Relaxed structures: ZrW2O8

In ZrW2O8, a fraction x of the Zr atoms was replaced by Hf. Every composition used one cell of 22 atoms with 2 of these sites, and the atoms and the lattice relaxed.

ZrW2O8 (C2/m), relaxed in rev-vdW-DF2 (VASP):
{"group": "C2/m", "cell": {"a": 10.312, "b": 5.95, "c": 5.856, "beta": 90.04}, "sites": [["O", "4i", 0.167, 0, 0.7998], ["O", "4i", 0.1673, 0.5, 0.5981], ["O", "8j", 0.0831, 0.2501, 0.2016], ["W", "4i", 0.1667, 0.5, 0.3002], ["Zr", "2a", 0, 0, 0]]}

HfW2O8 (C2/m), relaxed in rev-vdW-DF2 (VASP):
{"group": "C2/m", "cell": {"a": 10.236, "b": 5.908, "c": 5.894, "beta": 90.02}, "sites": [["Hf", "2a", 0, 0, 0], ["O", "4i", 0.1658, 0, 0.8017], ["O", "4i", 0.1669, 0.5, 0.5937], ["O", "8j", 0.0827, 0.2486, 0.1989], ["W", "4i", 0.1667, 0.5, 0.2977]]}
